Relaxed structures: amorphous Sc0.8Sn0.2O1.6 on 4H-SiC

The learned potential PET-MAD made the insulator by melting and quenching. DFT then relaxed each cell, the stacks only partly.

A cell of the glass alone (64 O, 32 Sc and 8 Sn atoms), relaxed in r2SCAN:
104
Lattice="10.9496 -0.0485 0.4052 -0.0485 11.0929 -0.0528 0.4052 -0.0528 11.0153" pbc="T T T"
O 0.961 6.145 0.047
Sc 4.704 2.759 0.352
Sc 1.599 4.272 0.422
O 3.826 4.554 0.575
O 6.582 2.737 0.785
O 1.76 2.375 1.025
O 10.43 3.838 1.036
Sc 10.779 1.728 1.15
Sc 10.029 6.088 1.168
O 0.45 11.004 1.38
O 5.92 6.761 1.488
O 10.531 8.25 1.486
O 8.099 5.173 1.564
Sc 8.345 3.139 1.652
O 2.916 7.452 1.877
Sc 6.473 8.753 1.884
Sc 4.169 5.806 2.073
O 6.815 10.991 2.216
O 4.27 2.242 2.352
O 2.088 4.747 2.471
O 9.436 1.715 2.649
Sc 4.706 0.251 2.761
Sc 2.353 2.756 2.893
O 7.935 7.924 2.891
O 2.796 10.665 2.98
Sc 7.128 6.061 3.223
O 10.479 6.262 3.279
Sc 1.544 6.511 3.261
O 5.081 9.256 3.31
Sn 0.813 10.748 3.337
Sc 9.844 8.25 3.43
O 5.383 4.984 3.519
Sn 8.227 0.484 3.7
O 7.153 2.364 3.701
O 1.04 8.623 3.67
O 0.895 1.708 3.875
Sc 3.171 8.813 3.898
O 9.729 10.231 3.88
Sc 5.187 2.958 4.093
O 8.485 4.742 4.189
O 3.431 6.83 4.399
O 4.825 0.997 4.561
O 3.267 3.469 4.661
O 1.046 5.781 5.133
O 6.391 6.999 5.114
Sc 9.988 5.628 5.24
O 7.29 10.532 5.196
O 8.989 1.468 5.354
Sn 7.986 3.259 5.369
Sc 5.798 9.22 5.364
O 0.735 10.731 5.379
Sc 4.804 5.714 5.503
O 9.442 7.589 5.506
O 3.759 9.757 5.762
O 6.053 3.782 5.878
Sc 1.798 3.927 5.861
Sc 3.817 0.631 6.236
Sn 10.901 1.418 6.172
O 10.533 3.506 6.199
O 1.813 1.992 6.636
Sc 10.352 9.238 6.623
Sc 7.744 7.21 6.792
O 8.518 5.228 6.865
Sc 1.632 6.689 6.934
O 3.061 4.977 6.972
Sc 7.638 0.524 7.075
O 0.948 8.563 7.136
O 5.609 0.596 7.187
O 6.325 8.632 7.157
O 8.009 2.61 7.341
O 9.784 0.111 7.423
O 3.372 7.571 7.465
O 5.505 5.702 7.577
O 0.328 5.45 7.773
O 8.927 8.486 7.887
Sc 6.741 4.087 7.969
Sc 2.686 9.352 7.994
Sn 9.79 4.127 8.182
O 3.183 0.374 8.269
Sc 5.168 7.64 8.513
Sc 1.763 1.832 8.704
O 10.689 2.432 8.755
Sn 3.922 4.781 8.794
Sc 5.162 0.04 9.097
O 7.55 0.309 9.16
O 5.325 3.411 9.223
O 4.438 9.332 9.209
O 6.994 7.059 9.343
Sc 9.704 0.737 9.423
O 8.225 4.397 9.449
O 2.486 3.549 9.465
O 3.991 6.456 9.838
Sn 8.384 8.478 9.786
O 0.699 0.606 9.928
O 1.876 8.941 9.893
O 9.757 9.876 10.173
O 9.169 6.916 10.802
Sc 7.551 5.74 10.874
Sn 0.419 9.771 10.882
O 5.316 0.696 11.006
Sc 2.715 7.47 10.973
O 7.183 9.429 11.066
O 9.204 1.488 11.209
Sc 7.361 0.553 11.258

A cell of the glass alone (64 O, 32 Sc and 8 Sn atoms), relaxed in r2SCAN:
104
Lattice="11.3942 0.2829 0.0678 0.2829 11.3892 0.0603 0.0678 0.0603 11.3515" pbc="T T T"
Sn 3.057 2.384 0.082
Sc 9.232 3.399 0.073
O 5.419 8.496 0.286
O 2.975 0.307 0.352
O 9.697 5.299 0.745
O 4.673 3.291 0.92
O 11.092 7.915 0.916
O 2.707 7.029 1.015
Sc 1.352 8.715 1.323
O 0.838 10.817 1.257
O 5.966 6.117 1.365
O 8.162 7.605 1.352
Sn 6.282 4.125 1.837
Sc 10.269 0.814 1.887
Sn 4.339 7.815 1.861
O 2.374 2.365 2.024
O 10.149 2.989 2.021
O 3.098 9.403 2.242
O 9.597 10.331 2.245
Sc 9.739 8.401 2.33
Sc 2.349 0.072 2.373
Sn 9.853 4.838 2.625
O 6.278 2.317 2.733
Sc 7.235 6.882 3.04
Sc 4.137 2.683 3.075
O 7.87 4.679 3.058
O 0.347 4.658 3.324
O 0.476 0.853 3.355
O 5.001 4.574 3.398
O 3.856 0.732 3.533
O 9.093 1.08 3.537
O 5.385 7.681 3.495
O 0.417 8.252 3.56
Sc 1.137 2.752 3.7
O 9.698 6.563 3.74
O 7.964 8.635 3.926
Sc 8.375 10.627 3.854
Sc 7.571 2.219 4.202
Sn 0.408 6.408 4.308
O 2.852 3.158 4.647
O 6.827 0.414 4.828
Sc 10.458 1.122 5.051
O 7.035 6.393 5.132
Sc 5.704 4.85 5.211
Sc 4.772 0.381 5.313
Sc 6.095 8.296 5.414
O 9.685 10.483 5.416
O 4.971 9.848 5.45
O 0.217 2.471 5.572
O 6.453 3.119 5.58
O 1.829 5.923 5.569
Sc 8.814 6.898 5.919
Sc 11.59 9.474 5.874
O 10.829 7.387 6.045
O 0.66 11.055 5.995
O 8.963 2.27 6.064
Sc 2.625 4.159 6.412
O 3.097 0.127 6.515
O 4.468 4.834 6.71
O 4.824 7.706 6.847
O 7.813 8.531 6.775
Sc 3.712 9.473 7.015
Sc 1.325 1.038 7.059
Sc 10.283 3.526 7.145
O 8.818 5.291 7.127
O 1.738 8.62 7.096
O 5.453 1.039 7.167
Sc 7.101 2.03 7.165
Sn 8.832 10.149 7.201
O 0.352 4.527 7.533
Sc 0.941 6.496 7.476
O 10.579 9.484 7.745
O 2.516 2.589 7.762
Sc 4.476 6.287 8.149
O 8.233 0.378 8.175
O 11.114 2.05 8.249
O 2.515 5.553 8.298
Sc 3.927 0.815 8.362
O 6.796 3.357 8.631
O 4.601 10.155 8.714
O 2.156 11.265 8.808
Sn 7.951 5.014 8.927
Sc 0.819 9.274 8.909
Sc 1.352 3.687 9.162
O 0.558 7.33 9.346
Sc 9.758 1.137 9.412
O 9.413 3.649 9.382
O 6.072 5.756 9.494
O 3.719 7.486 9.599
O 4.495 1.959 9.945
O 8.632 6.625 9.941
O 11.187 11.029 9.978
Sc 5.465 3.677 10.197
Sc 4.055 9.247 10.345
O 3.212 4.257 10.376
Sc 2.358 6.17 10.447
O 0.656 5.053 10.508
O 1.287 2.116 10.595
O 2.036 9.372 10.739
Sn 1.536 11.447 10.736
Sc 10.594 6.692 10.792
Sc 6.999 7.124 11.228
O 9.597 1.503 11.364
O 7.279 3.894 11.392

A cell of the glass alone (64 O, 32 Sc and 8 Sn atoms), relaxed in r2SCAN:
104
Lattice="10.7933 -0.0641 -0.0681 -0.0641 11.0632 0.2563 -0.0681 0.2563 11.4336" pbc="T T T"
O 8.089 5.087 0.186
O 3.583 1.119 0.428
Sc 9.921 4.16 0.511
Sc 6.99 3.064 0.564
O 5.028 3.52 0.758
O 10.356 8.004 0.804
Sn 6.262 8.705 0.779
Sc 1.819 2.047 0.902
O 9.488 0.108 1.036
O 2.723 6.688 1.213
O 6.398 1.365 1.381
Sc 3.583 4.737 1.388
O 0.059 2.689 1.769
Sc 6.95 5.829 1.779
O 4.51 8.618 1.762
Sn 9.065 9.244 1.761
O 7.704 7.677 1.923
O 1.466 0.378 2.024
Sc 4.574 1.929 2.051
O 10.747 5.155 2.06
Sc 2.889 10.19 2.09
O 7.429 3.954 2.333
Sc 0.822 6.997 2.269
O 2.8 3.174 2.437
O 7.131 9.866 2.526
O 5.042 5.572 2.68
Sc 10.544 0.758 2.815
O 4.055 0.252 3.103
Sc 7.09 0.735 3.086
Sc 3.691 7.166 3.123
O 2.065 8.589 3.242
Sc 1.009 3.818 3.291
O 10.011 9.764 3.448
O 8.804 1.508 3.613
O 2.208 5.719 3.698
O 5.617 2.308 3.855
O 7.429 6.249 3.936
Sc 6.334 4.178 3.997
Sc 6.85 8.23 4.018
O 10.582 7.105 4.051
O 0.583 1.875 4.527
Sc 9.255 5.722 4.639
O 4.99 7.693 4.69
Sc 0.624 8.911 4.771
Sc 4.565 0.802 4.906
O 0.015 4.414 5.024
O 6.273 10.915 5.006
Sc 9.508 2.41 5.189
O 8.103 3.924 5.155
Sc 1.503 5.741 5.65
O 5.593 4.897 5.78
O 7.664 8.652 5.76
O 3.366 2.274 5.868
Sc 1.741 0.91 6.084
O 1.469 7.654 6.202
O 0.327 10.326 6.206
O 3.267 10.724 6.344
O 8.944 0.909 6.402
Sn 4.825 6.712 6.432
Sc 7.419 10.556 6.508
O 3.289 5.441 6.557
O 9.018 6.141 6.651
Sc 7.353 4.662 6.847
Sc 4.27 3.594 6.954
O 6.249 2.989 7.451
Sc 8.055 7.701 7.485
O 3.943 8.059 7.577
O 6.404 6.482 7.755
Sc 10.086 10.829 7.815
O 1.03 0.898 7.949
O 1.088 5.463 7.886
O 5.97 10.582 7.868
Sn 1.924 7.627 8.142
Sc 4.029 10.126 8.054
O 8.69 4.042 8.279
O 8.452 9.52 8.305
Sc 9.971 5.642 8.573
O 3.446 3.61 8.838
O 0.018 7.742 8.841
O 8.61 0.939 9.032
O 3.593 0.695 9.113
Sn 7.464 2.658 9.062
O 2.395 9.336 9.105
O 8.484 6.931 9.411
Sn 2.008 4.801 9.601
Sc 6.821 10.589 9.662
O 2.742 6.688 9.784
O 6.194 1.366 9.986
O 6.328 4.043 10.011
O 10.529 10.371 10.004
Sn 1.752 11.077 10.003
Sc 6.825 5.979 10.105
Sc 4.35 2.252 10.224
Sc 9.651 8.497 10.21
O 0.059 4.96 10.329
O 5.234 9.486 10.508
O 0.868 1.652 10.608
Sn 9.755 1.039 10.674
O 8.749 2.776 10.982
Sc 3.372 8.259 11.148
O 7.941 9.556 11.21
O 2.426 4.039 11.35
O 5.814 6.996 11.526
O 2.3 9.867 11.603

A cell of the glass alone (64 O, 32 Sc and 8 Sn atoms), relaxed in r2SCAN:
104
Lattice="10.902 0.1476 -0.0398 0.1476 10.8984 0.002 -0.0398 0.002 10.987" pbc="T T T"
O 7.625 3.023 0.049
O 10.355 5.052 0.023
O 7.277 8.625 0.031
O 1.862 6.695 0.082
Sc 3.475 1.031 0.226
O 9.876 8.183 0.323
O 5.966 0.702 0.388
Sc 3.139 5.144 0.628
Sc 2.894 8.408 0.719
Sn 0.4 10.485 0.674
Sc 0.632 3.094 0.761
Sc 5.773 9.732 0.933
O 6.957 6.122 1.037
Sn 0.142 6.539 1.039
O 1.506 1.167 1.114
Sc 8.439 4.549 1.078
Sc 5.935 2.571 1.237
O 3.888 10.196 1.38
Sc 8.156 7.727 1.6
O 9.812 3.187 1.929
O 1.94 4.128 1.99
O 4.63 4.341 2.027
O 3.683 6.884 2.038
O 1.591 9.368 1.954
O 4.057 1.761 2.191
O 9.417 6.139 2.217
O 10.223 10.459 2.299
Sc 5.505 6.178 2.514
O 6.3 8.519 2.525
O 7.17 3.948 2.733
O 0.946 6.952 2.805
Sc 2.715 0.144 3.007
O 7.397 1.263 3.096
Sn 3.317 3.291 3.327
O 8.865 8.485 3.377
Sn 8.651 2.874 3.617
Sc 0.403 8.808 3.571
Sc 2.624 6.282 3.816
Sc 9.044 10.819 3.788
O 7.216 6.342 3.887
O 2.077 1.855 4.211
Sn 9.34 6.439 4.28
O 10.02 1.636 4.434
O 4.683 5.729 4.407
Sn 6.983 8.44 4.431
O 1.882 9.878 4.45
O 4.377 10.912 4.433
Sc 5.957 1.103 4.627
O 9.659 4.462 4.607
O 2.079 4.525 4.67
Sc 6.253 4.517 4.747
O 4.724 2.882 4.78
Sc 0.546 3.158 4.921
O 10.261 9.905 5.101
O 7.4 10.363 5.092
O 10.975 7.226 5.161
O 7.368 2.808 5.336
O 2.848 7.299 5.488
O 5.388 8.393 5.555
Sc 3.524 9.38 5.616
O 8.314 7.665 5.742
Sc 0.551 0.276 5.848
Sc 3.592 1.594 6.262
Sc 4.621 6.722 6.536
O 0.653 2.211 6.595
O 6.698 5.33 6.576
O 5.481 0.835 6.725
Sc 10.244 8.564 6.733
O 2.604 10.913 6.719
Sc 1.556 6.208 6.881
Sc 7.406 10.704 7.212
Sc 7.401 3.341 7.344
O 9.691 6.579 7.474
Sn 7.729 6.91 7.546
O 0.131 10.271 7.533
O 3.457 5.497 7.593
O 3.588 8.668 7.56
O 1.022 7.837 7.782
O 3.086 2.607 7.886
O 8.544 8.991 7.914
O 0.727 4.73 7.958
O 7.745 1.444 8.232
O 5.895 7.443 8.195
O 5.715 3.25 8.31
Sc 1.829 9.599 8.312
Sc 1.143 2.897 8.443
O 8.985 3.688 8.457
Sc 4.902 9.243 8.875
Sn 3.995 4.048 8.979
Sc 9.924 5.313 8.951
O 6.614 10.263 8.965
Sc 5.655 1.323 9.252
O 7.956 6.207 9.448
O 3.932 0.141 9.453
Sc 8.921 2.068 9.79
Sc 8.671 9.338 9.894
O 10.88 2.427 9.958
O 2.25 3.808 10.231
Sc 6.143 6.758 10.236
O 4.632 5.449 10.284
O 1.638 9.669 10.328
O 4.602 2.62 10.55
O 9.603 11.003 10.488
O 4.688 8.344 10.662

A cell of the glass alone (64 O, 32 Sc and 8 Sn atoms), relaxed in r2SCAN:
104
Lattice="10.7469 -0.0968 -0.064 -0.0968 11.0232 -0.1087 -0.064 -0.1087 11.187" pbc="T T T"
Sc 3.647 9.84 0.183
O 9.167 4.157 0.381
O 2.162 8.273 0.501
O 4.928 5.552 0.571
O 0.815 5.46 0.78
Sc 2.683 5.901 0.794
Sc 6.064 1.006 0.942
O 8.025 1.424 1.025
O 2.472 0.494 1.227
O 7.291 8.711 1.292
Sc 4.853 3.695 1.485
O 2.918 3.868 1.511
Sc 6.396 6.634 1.459
O 0.242 1.991 1.774
O 4.874 10.476 1.802
Sc 10.004 5.16 1.917
O 10.563 9.512 2.063
O 8.155 6.176 2.357
Sc 9.08 8.231 2.426
Sc 1.412 8.307 2.527
O 5.208 2.046 2.639
O 10.609 6.946 2.735
Sc 0.893 0.245 2.756
Sc 8.873 1.657 2.813
O 2.664 6.581 2.804
O 5.308 7.579 2.795
O 5.828 4.921 2.939
Sc 1.72 3.295 3.02
Sc 6.089 9.396 3.077
O 2.344 10.009 3.277
Sc 3.886 0.499 3.367
O 0.17 4.394 3.509
O 7.377 0.474 3.591
O 7.99 3.258 3.713
Sc 4.352 6.143 3.942
O 7.884 8.732 3.95
O 10.088 0.6 4.133
O 2.017 1.572 4.061
Sn 7.556 5.182 4.055
Sc 6.263 2.281 4.446
Sc 1.181 6.02 4.364
O 2.797 4.413 4.495
O 4.761 10.055 4.46
O 1.326 8.066 4.708
O 4.557 1.414 5.141
O 9.034 6.049 5.088
Sc 2.943 9.194 5.131
Sc 8.404 10.639 5.105
O 6.331 6.318 5.243
O 3.883 7.403 5.411
O 5.359 3.818 5.738
O 9.64 9.15 5.7
Sc 0.645 0.835 5.869
Sc 3.437 2.992 5.872
Sn 8.191 7.757 5.898
O 7.216 1.272 6.077
O 1.007 6.022 6.308
O 6.833 9.4 6.27
O 1.604 10.228 6.328
Sc 5.51 0.042 6.409
O 7.935 4.09 6.61
Sc 5.246 8.006 6.722
Sc 0.499 8.346 6.691
O 9.611 0.474 6.913
O 2.049 1.68 6.945
O 10.427 3.011 6.889
Sc 9.972 5.137 7.05
O 4.114 9.655 7.038
Sn 6.211 5.071 7.088
Sn 8.587 2.267 7.207
O 9.609 7.197 7.347
O 7.047 6.97 7.537
O 3.18 3.841 7.735
O 4.593 6.398 7.807
O 4.663 1.153 7.927
Sc 2.452 5.879 7.858
Sc 2.898 0.006 8.08
O 1.907 7.768 8.183
Sc 1.332 3.033 8.327
O 0.801 4.953 8.55
O 0.035 9.544 8.526
Sc 9.311 10.652 8.803
O 5.742 4.352 8.936
O 8.97 5.119 8.866
O 8.329 1.626 9.051
Sc 8.59 7.05 9.104
Sc 4.459 2.661 9.175
O 8.035 9.178 9.373
O 2.577 1.787 9.587
Sn 4.975 6.115 9.827
O 2.402 10.121 9.789
O 2.998 5.748 9.946
Sn 1.111 8.475 9.862
O 0.302 2.953 10.175
Sc 10.482 4.932 10.194
O 10.316 7.14 10.231
O 6.879 6.802 10.446
O 10.351 0.38 10.514
O 4.681 8.098 10.531
O 5.503 10.607 10.539
Sn 6.536 8.919 10.599
Sc 9.125 2.204 10.82
Sn 1.292 1.416 11.122
O 5.179 2.421 11.092

A cell of the glass alone (64 O, 32 Sc and 8 Sn atoms), relaxed in r2SCAN:
104
Lattice="10.6799 -0.2012 -0.0976 -0.2012 11.0684 -0.0399 -0.0976 -0.0399 11.6241" pbc="T T T"
O 4.7 6.509 0.056
O 10.23 5.582 0.496
O 6.997 7.768 0.461
O 3.266 2.749 0.7
Sn 8.999 3.683 0.736
O 7.851 1.988 0.826
O 2.01 7.303 0.917
Sc 1.527 9.202 0.923
O 7.675 5.147 1.219
O 0.102 3.195 1.345
O 5.699 0.803 1.708
Sc 1.265 4.886 1.693
O 4.933 8.808 1.832
O 3.315 5.013 1.858
Sc 9.79 6.851 1.965
O 10.452 8.719 2.019
Sc 3.755 6.967 2.089
O 2.522 10.119 2.429
Sc 3.737 3.068 2.609
Sc 6.729 8.012 2.567
O 5.736 3.376 2.697
Sc 4.438 10.663 2.745
Sc 7.13 1.842 2.874
O 8.631 3.414 2.88
O 5.546 6.335 2.938
O 7.65 9.687 2.951
O 0.556 6.214 3.08
O 0.273 0.717 3.161
Sc 6.994 4.831 3.224
Sc 10.493 2.424 3.293
O 8.28 6.748 3.317
O 1.711 3.58 3.446
Sc 9.608 9.978 3.426
O 3.574 1.363 3.738
Sc 1.968 0.078 3.958
O 3.181 7.287 3.993
O 8.43 0.78 4.177
Sc 1.209 7.566 4.493
O 5.521 -0.04 4.56
O 0.641 9.519 4.652
O 6.411 8.161 4.83
Sc 7.04 10.197 4.878
O 6.931 2.874 5.023
Sc 4.873 6.751 4.971
O 4.152 4.645 5.242
O 6.757 5.545 5.205
O 10.368 2.528 5.307
Sn 8.247 7.109 5.344
Sc 2.215 4.035 5.374
O 10.223 6.662 5.449
O 8.794 9.136 5.405
O 2.737 10.657 5.698
Sc 4.198 1.02 5.793
Sc 8.475 1.961 5.853
O 2.418 2.265 6.177
Sn 5.812 4.025 6.181
O 1.874 7.733 6.508
Sc 1.286 9.757 6.643
O 7.679 0.273 6.809
O 1.23 4.664 7.006
O 4.82 6.961 7.005
Sc 0.652 2.272 7.1
O 5.017 2.408 7.145
O 0.223 0.29 7.154
O 8.261 6.505 7.278
Sc 9.006 9.928 7.272
Sc 0.209 6.853 7.436
O 9.005 2.909 7.679
O 10.429 8.612 7.865
O 4.685 10.799 8.033
O 6.333 4.465 8.07
Sc 3.298 7.738 8.112
O 7.276 9.059 8.079
Sc 6.45 7.245 8.218
O 2.237 9.565 8.518
Sc 8.498 4.859 8.661
Sn 6.586 10.83 8.661
Sc 1.526 4.604 8.97
O 10.357 5.555 9.033
Sn 5.252 2.994 9.077
O 2.031 6.622 9.093
O 0.678 2.651 9.222
O 9.246 -0.126 9.262
O 6.914 1.672 9.448
Sc 9.214 1.955 9.365
O 4.957 8.041 9.438
O 3.362 3.739 9.472
Sc 0.228 10.071 9.551
Sn 3.459 10.672 9.645
O 7.388 6.212 9.732
O 4.274 1.471 10.212
O 1.797 0.301 10.422
O 8.733 3.624 10.358
O 5.969 10.443 10.648
Sc 2.214 2.226 10.666
Sc 0.719 6.678 10.808
O 5.637 3.916 10.925
O 0.307 8.687 10.896
O 1.678 4.771 11.133
O 3.387 9.536 11.28
Sn 6.494 5.808 11.388
Sn 5.197 8.637 11.37
Sc 6.11 1.327 11.534
Sc 3.65 4.611 11.499
